Relaxed structures from a DFT study of WSe2 (P63/mmc); 2H polytype, in tension along [0001]

They can include metastable forms, forms that only their symmetry keeps from distorting, and reference structures, such as a clean host or a free molecule. Many lattices were held, and may come from another functional.

The crystal (WSe2), relaxed in r2SCAN+rVV10 with its tensile strain held at 1% and its other strains free:
{"group": "P6_3/mmc", "cell": {"a": 3.3, "c": 13.303}, "sites": [["Se", "4f", "1/3", "2/3", 0.6247], ["W", "2c", "1/3", "2/3", 0.25]]}

The crystal (WSe2), relaxed in r2SCAN+rVV10 with its tensile strain held at 2.5% and its other strains free:
{"group": "P6_3/mmc", "cell": {"a": 3.298, "c": 13.5}, "sites": [["Se", "4f", "1/3", "2/3", 0.6264], ["W", "2c", "1/3", "2/3", 0.25]]}

The crystal (WSe2), relaxed in r2SCAN+rVV10 with its tensile strain held at 5% and its other strains free:
{"group": "P6_3/mmc", "cell": {"a": 3.297, "c": 13.829}, "sites": [["Se", "4f", "1/3", "2/3", 0.6292], ["W", "2c", "1/3", "2/3", 0.25]]}

The crystal (WSe2), relaxed in r2SCAN+rVV10 with its tensile strain held at 7.5% and its other strains free:
{"group": "P6_3/mmc", "cell": {"a": 3.296, "c": 14.159}, "sites": [["Se", "4f", "1/3", "2/3", 0.6319], ["W", "2c", "1/3", "2/3", 0.25]]}

The crystal (WSe2), relaxed in r2SCAN+rVV10 with its tensile strain held at 10% and its other strains free:
{"group": "P6_3/mmc", "cell": {"a": 3.296, "c": 14.488}, "sites": [["Se", "4f", "1/3", "2/3", 0.6346], ["W", "2c", "1/3", "2/3", 0.25]]}

The crystal (WSe2), relaxed in r2SCAN+rVV10 with its tensile strain held at 12.5% and its other strains free:
{"group": "P6_3/mmc", "cell": {"a": 3.296, "c": 14.817}, "sites": [["Se", "4f", "1/3", "2/3", 0.6372], ["W", "2c", "1/3", "2/3", 0.25]]}

The crystal (WSe2), relaxed in r2SCAN+rVV10 with its tensile strain held at 9.38% and its other strains free:
{"group": "P6_3/mmc", "cell": {"a": 3.295, "c": 14.406}, "sites": [["Se", "4f", "1/3", "2/3", 0.6339], ["W", "2c", "1/3", "2/3", 0.25]]}

The crystal (WSe2), relaxed in r2SCAN+rVV10 with its tensile strain held at 8.75% and its other strains free:
{"group": "P6_3/mmc", "cell": {"a": 3.296, "c": 14.323}, "sites": [["Se", "4f", "1/3", "2/3", 0.6333], ["W", "2c", "1/3", "2/3", 0.25]]}

The crystal (WSe2), relaxed in rev-vdW-DF2 with its tensile strain held at 1% and its other strains free:
{"group": "P6_3/mmc", "cell": {"a": 3.3, "c": 13.23}, "sites": [["Se", "4f", "1/3", "2/3", 0.6225], ["W", "2c", "1/3", "2/3", 0.25]]}

The crystal (WSe2), relaxed in rev-vdW-DF2 with its tensile strain held at 2.5% and its other strains free:
{"group": "P6_3/mmc", "cell": {"a": 3.298, "c": 13.427}, "sites": [["Se", "4f", "1/3", "2/3", 0.6242], ["W", "2c", "1/3", "2/3", 0.25]]}

The crystal (WSe2), relaxed in rev-vdW-DF2 with its tensile strain held at 5% and its other strains free:
{"group": "P6_3/mmc", "cell": {"a": 3.296, "c": 13.754}, "sites": [["Se", "4f", "1/3", "2/3", 0.627], ["W", "2c", "1/3", "2/3", 0.25]]}

The crystal (WSe2), relaxed in rev-vdW-DF2 with its tensile strain held at 7.5% and its other strains free:
{"group": "P6_3/mmc", "cell": {"a": 3.295, "c": 14.082}, "sites": [["Se", "4f", "1/3", "2/3", 0.6298], ["W", "2c", "1/3", "2/3", 0.25]]}

The crystal (WSe2), relaxed in rev-vdW-DF2 with its tensile strain held at 12.5% and its other strains free:
{"group": "P6_3/mmc", "cell": {"a": 3.295, "c": 14.737}, "sites": [["Se", "4f", "1/3", "2/3", 0.6352], ["W", "2c", "1/3", "2/3", 0.25]]}

The crystal (WSe2), relaxed in rev-vdW-DF2 with its tensile strain held at 8.75% and its other strains free:
{"group": "P6_3/mmc", "cell": {"a": 3.295, "c": 14.246}, "sites": [["Se", "4f", "1/3", "2/3", 0.6312], ["W", "2c", "1/3", "2/3", 0.25]]}

The crystal (WSe2), relaxed in rev-vdW-DF2 with its tensile strain held at 10% and its other strains free:
{"group": "P6_3/mmc", "cell": {"a": 3.295, "c": 14.409}, "sites": [["Se", "4f", "1/3", "2/3", 0.6326], ["W", "2c", "1/3", "2/3", 0.25]]}

The crystal (WSe2), relaxed in optB88-vdW with its tensile strain held at 1% and its other strains free:
{"group": "P6_3/mmc", "cell": {"a": 3.328, "c": 13.368}, "sites": [["Se", "4f", "1/3", "2/3", 0.6238], ["W", "2c", "1/3", "2/3", 0.25]]}

The crystal (WSe2), relaxed in optB88-vdW with its tensile strain held at 2.5% and its other strains free:
{"group": "P6_3/mmc", "cell": {"a": 3.326, "c": 13.567}, "sites": [["Se", "4f", "1/3", "2/3", 0.6255], ["W", "2c", "1/3", "2/3", 0.25]]}

The crystal (WSe2), relaxed in optB88-vdW with its tensile strain held at 5% and its other strains free:
{"group": "P6_3/mmc", "cell": {"a": 3.324, "c": 13.898}, "sites": [["Se", "4f", "1/3", "2/3", 0.6283], ["W", "2c", "1/3", "2/3", 0.25]]}

The crystal (WSe2), relaxed in optB88-vdW with its tensile strain held at 7.5% and its other strains free:
{"group": "P6_3/mmc", "cell": {"a": 3.323, "c": 14.228}, "sites": [["Se", "4f", "1/3", "2/3", 0.6311], ["W", "2c", "1/3", "2/3", 0.25]]}

The crystal (WSe2), relaxed in optB88-vdW with its tensile strain held at 12.5% and its other strains free:
{"group": "P6_3/mmc", "cell": {"a": 3.322, "c": 14.89}, "sites": [["Se", "4f", "1/3", "2/3", 0.6363], ["W", "2c", "1/3", "2/3", 0.25]]}

The crystal (WSe2), relaxed in optB88-vdW with its tensile strain held at 8.75% and its other strains free:
{"group": "P6_3/mmc", "cell": {"a": 3.323, "c": 14.394}, "sites": [["Se", "4f", "1/3", "2/3", 0.6324], ["W", "2c", "1/3", "2/3", 0.25]]}

The crystal (WSe2), relaxed in optB88-vdW with its tensile strain held at 10% and its other strains free:
{"group": "P6_3/mmc", "cell": {"a": 3.322, "c": 14.559}, "sites": [["Se", "4f", "1/3", "2/3", 0.6337], ["W", "2c", "1/3", "2/3", 0.25]]}

The crystal (WSe2), relaxed in optB88-vdW with its tensile strain held at 15% and its other strains free:
{"group": "P6_3/mmc", "cell": {"a": 3.322, "c": 15.221}, "sites": [["Se", "4f", "1/3", "2/3", 0.6388], ["W", "2c", "1/3", "2/3", 0.25]]}
